Relaxed surfaces of Hf3PtC2 (P63/mmc)

Miller indices refer to the conventional cell with roughly a = 3.3 Å, c = 18.6 Å. A slab's termination, or an adsorbate's site, needn't be the most stable one. Unless it was free, the lattice is the bulk crystal's, which may come from another functional.

A (0001) slab (8 C, 12 Hf and 4 Pt atoms), relaxed in r2SCAN:
24
Lattice="3.2917 0 0 0 5.7014 0 0 0 33.7293" pbc="T T F"
Pt 0 5.642 7.722
Hf 1.646 0.923 9.597
Hf 0 3.85 9.616
C 0 1.902 10.796
C 1.646 4.755 10.816
Hf 0 0.013 12.213
Hf 1.646 2.848 12.193
C 1.646 0.957 13.563
C 0 3.803 13.563
Hf 0 1.906 14.804
Hf 1.646 4.755 14.808
Pt 0 0.004 16.866
Pt 1.646 2.855 16.863
Hf 0 1.904 18.922
Hf 1.646 4.757 18.926
C 1.646 0.952 20.167
C 0 3.808 20.167
Hf 1.646 2.864 21.516
Hf 0 5.698 21.537
C 0 1.904 22.914
C 1.646 4.753 22.933
Hf 1.646 0.999 24.114
Hf 0 3.774 24.132
Pt 1.646 2.792 26.008

A (0001) slab (4 C, 6 Hf and 2 Pt atoms), relaxed in r2SCAN with the first 5 atoms held:
12
Lattice="3.2917 0 0 -1.6458 2.8507 0 0 0 31.6628" pbc="T T F"
Hf 0 0 12.182
C 1.646 0.95 13.556
Hf 0 1.9 14.798
Pt 0 0 16.865
Hf 0 1.9 18.931
Pt 0 0 7.635
Hf 1.646 0.95 9.561
C 0 1.9 10.802
C 1.646 0.95 20.156
Hf 0 0 21.53
C 0 1.9 22.929
Hf 1.646 0.95 24.086

A (10-10) slab (16 C, 24 Hf and 8 Pt atoms), relaxed in r2SCAN:
48
Lattice="3.2917 0 0 0 18.7293 0 0 0 29.2534" pbc="T T F"
Pt 0 4.682 7.665
Hf 1.646 2.597 8.572
Hf 1.646 6.768 8.572
C 0 1.411 9.421
C 0 7.953 9.421
Pt 1.646 4.682 10.198
Hf 1.646 0.104 10.497
Hf 1.646 9.26 10.497
C 0 10.662 11.279
C 0 17.432 11.279
Hf 0 2.752 11.385
Hf 0 6.612 11.385
Hf 1.646 11.914 12.179
Hf 1.646 16.18 12.179
C 1.646 1.424 12.284
C 1.646 7.94 12.284
Pt 0 14.047 13.065
Hf 0 0.048 13.232
Hf 0 9.317 13.232
Pt 0 4.682 13.417
C 1.646 10.736 14.102
C 1.646 17.358 14.102
Hf 1.646 2.618 14.239
Hf 1.646 6.747 14.239
Hf 0 11.982 15.014
Hf 0 16.111 15.014
C 0 1.371 15.151
C 0 7.993 15.151
Pt 1.646 14.047 15.836
Hf 1.646 9.413 16.022
Hf 1.646 18.681 16.022
Pt 1.646 4.682 16.188
C 0 10.789 16.97
C 0 17.305 16.97
Hf 0 2.549 17.075
Hf 0 6.815 17.075
Hf 1.646 12.117 17.868
Hf 1.646 15.977 17.868
C 1.646 1.297 17.974
C 1.646 8.067 17.974
Hf 0 9.469 18.757
Hf 0 18.625 18.757
Pt 0 14.047 19.055
C 1.646 10.776 19.832
C 1.646 17.318 19.832
Hf 0 11.961 20.681
Hf 0 16.133 20.681
Pt 1.646 14.047 21.589

A (10-11) slab (16 C, 24 Hf and 8 Pt atoms), relaxed in r2SCAN with the first 24 atoms held:
48
Lattice="3.2917 0 0 1.6458 18.945 0 0 0 29.2499" pbc="T T F"
C 3.292 10.044 12.169
Hf 1.646 18.087 12.432
C 1.646 7.185 12.695
Pt 3.292 3.771 13.136
C 3.292 16.586 13.165
Hf 1.646 11.129 13.295
Hf 1.646 1.585 13.765
Hf 3.292 8.4 13.841
Hf 1.646 15.215 13.917
Hf 1.646 5.671 14.387
C 3.292 0.214 14.517
Pt 3.292 13.029 14.546
C 1.646 9.615 14.987
Hf 3.292 17.658 15.25
C 3.292 6.756 15.513
Pt 1.646 3.342 15.955
C 1.646 16.157 15.983
Hf 3.292 10.7 16.113
Hf 3.292 1.156 16.583
Hf 1.646 7.971 16.659
Hf 3.292 14.786 16.735
Hf 3.292 5.242 17.205
C 3.292 18.73 17.336
Pt 1.646 12.6 17.364
Pt 3.292 4.572 7.908
Hf 1.646 2.364 8.242
C 3.292 1.038 8.866
Hf 1.646 6.581 8.888
Hf 3.292 18.518 9.733
C 3.292 7.653 9.881
Pt 1.646 4.209 10.246
C 1.646 17.022 10.337
Hf 3.292 2.042 10.977
Hf 1.646 8.802 11.149
Hf 3.292 15.694 11.109
Hf 3.292 6.063 11.592
C 1.646 0.616 11.689
Pt 1.646 13.63 11.806
C 3.292 9.153 17.803
Hf 1.646 17.22 17.957
C 1.646 6.319 18.336
C 3.292 15.728 18.808
Hf 1.646 10.325 18.903
Hf 3.292 7.561 19.348
Hf 1.646 14.35 19.442
Pt 3.292 12.078 20.213
C 1.646 8.707 20.652
Hf 3.292 9.78 21.533

A (20-21) slab (32 C, 48 Hf and 16 Pt atoms), relaxed in r2SCAN with the first 57 atoms held:
96
Lattice="3.2917 0 0 1.6458 37.5669 0 0 0 30.2398" pbc="T T F"
C 3.292 10.419 11.749
Pt 1.646 23.128 11.764
C 1.646 1.009 11.986
Hf 1.646 27.797 12.119
C 3.292 17.017 12.252
C 1.646 7.607 12.489
Pt 1.646 32.465 12.474
Hf 3.292 20.995 12.554
Hf 1.646 11.585 12.791
Hf 1.646 37.134 12.83
Hf 3.292 25.116 12.868
Hf 1.646 15.706 13.105
Pt 3.292 4.236 13.185
C 3.292 29.094 13.171
C 1.646 19.684 13.408
Hf 3.292 8.905 13.54
C 3.292 35.693 13.673
Pt 3.292 13.574 13.896
C 1.646 26.283 13.91
Hf 1.646 2.104 13.976
Hf 1.646 30.261 14.212
Hf 1.646 6.225 14.289
Hf 3.292 18.243 14.251
Hf 1.646 34.382 14.526
C 1.646 10.203 14.592
Pt 3.292 22.911 14.606
C 3.292 0.793 14.829
Hf 3.292 27.58 14.961
C 1.646 16.801 15.094
C 3.292 7.391 15.331
Pt 3.292 32.249 15.317
Hf 1.646 20.779 15.397
Hf 3.292 11.369 15.634
Hf 1.646 24.9 15.71
Hf 3.292 36.918 15.672
Hf 3.292 15.49 15.947
Pt 1.646 4.02 16.027
C 1.646 28.878 16.013
C 3.292 19.468 16.25
Hf 1.646 8.689 16.383
C 1.646 35.476 16.515
Pt 1.646 13.358 16.738
Hf 3.292 1.887 16.818
C 3.292 26.066 16.752
Hf 3.292 6.008 17.132
Hf 1.646 18.026 17.093
Hf 3.292 30.044 17.055
C 3.292 9.986 17.434
Pt 1.646 22.695 17.449
Hf 3.292 34.165 17.369
C 1.646 0.576 17.671
Hf 1.646 27.364 17.804
C 3.292 16.585 17.937
C 1.646 7.175 18.173
Hf 3.292 20.563 18.239
Pt 1.646 32.033 18.159
Hf 1.646 11.153 18.476
Pt 3.292 4.629 7.905
Hf 1.646 2.447 8.411
Pt 3.292 23.363 8.626
Hf 1.646 6.713 8.734
C 3.292 1.172 9.141
C 3.292 7.861 9.647
Hf 1.646 21.363 9.828
Hf 1.646 25.162 10.109
Hf 3.292 37.349 10.123
Pt 1.645 4.456 10.261
C 3.292 19.982 10.54
Hf 1.646 9.095 10.826
C 1.646 35.88 10.836
C 3.292 26.439 11.007
Hf 3.292 2.354 11.16
Hf 3.292 6.397 11.471
Hf 1.646 18.501 11.503
Hf 3.292 34.615 11.703
Hf 1.646 36.684 18.404
Hf 3.292 24.695 18.563
Hf 1.646 15.232 18.756
C 3.292 28.632 18.854
Hf 3.292 8.483 19.099
C 1.646 19.257 19.09
C 3.292 35.261 19.367
C 1.646 25.85 19.602
Pt 3.292 13.122 19.652
Hf 3.292 17.804 19.803
Hf 1.646 29.886 19.865
Hf 1.646 33.934 20.1
C 1.646 9.713 20.289
Hf 3.292 27.166 20.518
C 1.646 16.404 20.782
Pt 3.291 31.729 21.048
Hf 3.292 10.864 21.2
Hf 3.292 15.131 21.505
C 1.646 28.402 21.732
Pt 1.646 12.947 22.003
Hf 3.292 29.537 22.53
